Relaxed structures: amorphous Co50Fe36Ta14

A learned potential made each cell by melting and quenching, and DFT then relaxed it at 0 K.

A cell of the glass, with its volume free (Co50Fe36Ta14), relaxed in r2SCAN:
100
Lattice="10.6847 0 0 0 10.6847 0 0 0 10.6847" pbc="T T T"
Co 1.815 7.974 0.124
Fe 8.76 2.708 0.175
Co 9.253 0.315 0.421
Fe 0.478 1.583 0.641
Fe 3.873 9.617 0.616
Co 2.807 1.222 0.69
Co 10.478 4.189 0.656
Co 6.467 3.432 0.792
Fe 3.65 5.964 1.011
Co 5.436 7.914 1.082
Co 6.463 5.759 1.197
Co 1.438 10.06 1.218
Co 5.046 1.42 1.45
Fe 1.163 6.151 1.505
Fe 1.999 3.601 1.67
Ta 9.055 6.355 1.731
Fe 0.022 8.352 1.739
Fe 8.096 8.971 1.74
Co 4.605 4.089 2.009
Ta 7.574 1.074 2.08
Fe 5.797 9.92 2.118
Co 8.362 3.878 2.323
Co 10.117 2.316 2.555
Ta 2.871 8.012 2.672
Co 1.454 1.108 2.861
Co 0.096 4.659 2.935
Co 4.817 6.371 2.936
Co 3.425 10.514 2.863
Fe 9.906 10.573 2.857
Fe 3.557 2.297 3.208
Co 7.076 7.393 3.19
Co 6.206 2.742 3.294
Fe 6.706 5.098 3.421
Co 2.655 5.365 3.504
Fe 0.589 6.948 3.66
Co 9.339 8.24 3.702
Fe 5.271 8.657 3.88
Co 1.11 9.428 4.009
Co 7.463 9.806 4.012
Co 1.603 3.151 4.233
Co 8.918 5.798 4.238
Ta 5.367 0.636 4.435
Co 8.289 1.406 4.431
Fe 9.828 3.388 4.639
Fe 4.81 4.03 4.653
Co 0.102 1.251 4.872
Co 2.471 0.849 5.083
Co 7.55 3.562 5.058
Co 3.446 9.331 5.08
Co 0.609 5.24 5.171
Co 9.726 9.949 5.266
Ta 4.655 6.748 5.35
Fe 2.148 7.282 5.608
Fe 2.814 4.768 5.848
Fe 6.829 5.59 5.853
Fe 10.471 7.522 5.93
Ta 7.858 7.875 5.866
Co 3.662 2.506 6.151
Fe 6.115 2.209 6.283
Co 5.754 9.317 6.284
Co 7.812 10.65 6.337
Fe 1.544 9.763 6.474
Ta 9.218 4.997 6.592
Fe 8.86 2.155 6.705
Ta 0.837 3.151 6.867
Fe 4.156 0.216 7.02
Co 5.138 4.552 7.06
Fe 0.056 0.699 7.208
Co 3.608 8.511 7.303
Co 0.961 5.662 7.486
Fe 9.703 9.295 7.518
Fe 3.369 6.223 7.724
Fe 5.696 7.204 7.71
Fe 6.395 0.5 8.061
Co 3.009 3.936 8.125
Co 7.37 5.743 8.237
Fe 9.35 6.966 8.228
Ta 1.217 7.909 8.334
Co 7.433 8.89 8.275
Ta 2.431 1.393 8.431
Fe 4.934 2.562 8.432
Ta 7.41 3.267 8.5
Co 8.611 0.352 8.824
Co 9.895 4.376 8.9
Fe 5.152 9.208 8.96
Fe 10.167 2.064 9.054
Co 2.76 9.76 9.251
Co 0.505 10.438 9.431
Ta 5.198 5.184 9.639
Co 3.819 7.432 9.691
Co 4.597 0.699 9.795
Co 1.453 3.052 9.854
Ta 1.998 5.364 9.892
Fe 7.111 7.34 10.104
Ta 9.457 8.705 10.126
Co 6.752 1.528 10.247
Co 10.446 6.434 10.226
Co 8.156 5.037 10.412
Fe 3.837 3.149 10.536
Fe 6.854 9.906 10.518

A cell of the glass, with its volume free (Co50Fe36Ta14), relaxed in r2SCAN:
100
Lattice="10.6968 0 0 0 10.6968 0 0 0 10.6968" pbc="T T T"
Co 0.763 4.403 0.025
Fe 7.258 3.842 0.204
Ta 8.683 7.235 0.179
Co 2.998 5.967 0.423
Co 8.685 9.991 0.611
Co 0.721 6.929 0.654
Co 6.468 8.636 0.727
Fe 2.466 8.702 0.927
Fe 10.474 0.807 1.03
Co 2.911 3.557 1.054
Fe 9.423 4.812 1.081
Co 2.787 1.07 1.354
Ta 5.469 2.12 1.356
Fe 4.482 10.087 1.369
Fe 10.566 8.929 1.483
Fe 5.199 4.773 1.732
Co 6.854 0.127 2.009
Fe 8.548 2.265 1.984
Co 0.694 2.727 1.993
Fe 1.136 5.185 2.142
Ta 4.481 7.357 2.125
Co 7.006 6.758 2.163
Fe 8.198 8.791 2.559
Ta 7.39 4.388 2.879
Co 3.284 5.126 2.939
Ta 9.588 6.631 2.904
Fe 1.666 7.468 2.924
Ta 1.379 10.547 2.97
Fe 9.313 0.328 3.195
Fe 2.736 2.443 3.428
Co 10.1 4.135 3.384
Co 4.968 3.256 3.525
Co 3.424 9.181 3.452
Fe 4.391 0.619 3.637
Fe 6.033 9.388 3.691
Co 10.335 8.743 3.811
Fe 6.745 1.53 4.022
Co 5.393 5.872 4.009
Co 0.247 1.956 4.275
Fe 1.613 4.394 4.409
Co 8.566 2.919 4.527
Co 7.228 7.226 4.574
Fe 3.251 6.71 4.744
Co 8.205 9.736 4.832
Co 0.517 6.376 4.904
Co 8.849 5.345 4.994
Co 2.176 0.704 5.214
Co 3.797 4.371 5.257
Co 10.641 10.37 5.34
Co 4.787 8.481 5.392
Ta 1.786 8.683 5.351
Ta 6.365 4.092 5.522
Co 4.419 1.953 5.626
Co 9.399 7.721 5.714
Co 10.563 3.738 5.778
Co 6.046 0.006 5.878
Ta 8.684 1.198 6.155
Fe 2.117 2.849 6.206
Fe 3.676 10.294 6.471
Ta 5.117 6.419 6.692
Co 7.251 8.581 6.659
Co 0.345 1.353 6.876
Co 8.493 3.879 6.903
Fe 7.695 6.151 6.866
Co 6.54 2.234 6.964
Ta 2.136 5.624 7.023
Co 10.117 5.685 7.034
Fe 9.516 9.587 7.271
Fe 0.584 7.767 7.375
Co 3.229 8.042 7.371
Ta 4.306 3.559 7.66
Co 1.402 9.977 7.709
Co 4.82 0.917 7.928
Fe 5.42 9.147 7.935
Co 7.266 0.345 8.17
Co 2.337 1.401 8.175
Ta 0.158 3.437 8.294
Fe 9.057 7.405 8.271
Fe 6.511 4.618 8.44
Co 8.261 2.598 8.707
Co 6.635 7.211 8.812
Co 4.093 6.089 8.935
Ta 9.929 0.647 9.082
Co 2.45 4.064 9.187
Fe 8.71 5.082 9.241
Fe 0.354 6.11 9.24
Co 3.498 9.982 9.176
Co 2.047 7.912 9.347
Fe 7.899 9.217 9.273
Fe 6.045 2.29 9.362
Co 10.561 8.804 9.682
Fe 3.708 1.788 9.988
Fe 5.805 10.61 10.114
Fe 4.665 4.119 10.236
Fe 4.505 8.116 10.17
Co 1.31 2.152 10.342
Fe 1.546 10.476 10.323
Co 9.666 2.832 10.584
Co 7.776 1.264 10.682
Fe 6.033 6.129 10.695

A cell of the glass, with its volume free (Co50Fe36Ta14), relaxed in r2SCAN:
100
Lattice="10.7095 0 0 0 10.7095 0 0 0 10.7095" pbc="T T T"
Co 8.457 7.045 0.049
Ta 0.395 7.89 0.01
Fe 9.929 5.236 0.081
Co 3.774 5.399 0.217
Co 6.298 6.141 0.183
Fe 9.4 2.378 0.265
Fe 2.587 0.988 0.394
Co 7.653 4.136 0.385
Co 0.184 10.493 0.528
Co 6.741 1.904 0.69
Ta 1.431 3.677 0.744
Fe 4.918 8.174 0.775
Co 2.547 9.352 0.976
Co 9.001 9.151 1.194
Fe 1.278 6.105 1.445
Co 5.455 4.042 1.54
Fe 6.59 10.263 1.452
Co 4.374 0.166 1.765
Fe 0.378 1.708 1.928
Co 7.052 7.772 1.879
Fe 3.466 2.528 1.964
Fe 9.781 3.995 2.082
Co 3.067 7.406 2.124
Co 5.171 6.246 2.317
Fe 8.315 0.923 2.434
Co 7.579 5.53 2.363
Co 0.793 8.627 2.402
Ta 9.738 6.828 2.526
Co 1.938 0.183 2.59
Co 7.713 3.206 2.564
Fe 3.014 4.964 2.607
Fe 5.726 1.98 2.918
Co 10.198 10.422 2.973
Ta 4.974 8.89 3.226
Fe 7.983 9.198 3.393
Co 0.585 4.755 3.535
Fe 1.767 2.737 3.665
Fe 9.8 2.23 3.935
Fe 1.553 6.92 3.918
Co 4.079 3.527 4.066
Co 2.482 9.07 4.169
Fe 6.329 0.15 4.347
Ta 3.684 0.706 4.278
Ta 6.222 4.592 4.391
Fe 4.045 6.492 4.432
Co 6.291 7.131 4.357
Fe 8.966 4.457 4.583
Co 8.537 6.964 4.578
Co 7.551 2.206 4.683
Fe 10.177 8.762 4.659
Ta 0.804 0.598 5.013
Co 8.772 0.063 5.068
Fe 2.324 4.771 5.084
Fe 5.367 2.298 5.567
Co 0.428 3.36 5.634
Fe 4.273 8.968 5.737
Ta 10.689 6.215 5.845
Ta 7.117 8.92 5.927
Fe 1.333 8.651 6.164
Ta 2.9 2.506 6.361
Fe 2.737 6.742 6.359
Co 4.395 4.651 6.519
Ta 7.716 5.947 6.62
Ta 9.253 1.966 6.668
Co 6.869 0.974 6.781
Fe 7.05 3.557 6.786
Co 2.4 10.62 6.798
Fe 5.248 6.935 6.875
Co 9.359 8.18 6.875
Co 4.651 0.278 6.969
Co 9.54 4.381 7.147
Fe 10.509 10.181 7.23
Co 1.464 4.745 7.413
Fe 0.958 1.741 7.644
Co 3.337 8.557 7.878
Co 5.8 9.217 7.945
Co 5.11 2.476 7.985
Co 8.105 10.251 8.021
Co 1.171 7.494 8.181
Co 3.345 6.021 8.45
Fe 7.417 7.468 8.538
Co 9.905 6.379 8.577
Co 3.168 1.254 8.77
Ta 5.596 4.78 8.856
Co 9.87 0.884 9.024
Fe 7.785 2.558 8.975
Fe 2.85 3.581 9.021
Co 10.531 3.657 9.064
Co 8.101 4.999 9.054
Co 1.487 10.006 9.112
Fe 6.21 0.698 9.236
Co 5.1 7.37 9.273
Fe 9.477 8.963 9.288
Fe 1.408 5.588 9.692
Ta 4.21 9.96 9.832
Co 0.957 1.812 9.935
Co 2.841 7.615 10.121
Co 6.909 8.95 10.231
Fe 4.617 2.559 10.445
Co 8.268 0.22 10.506
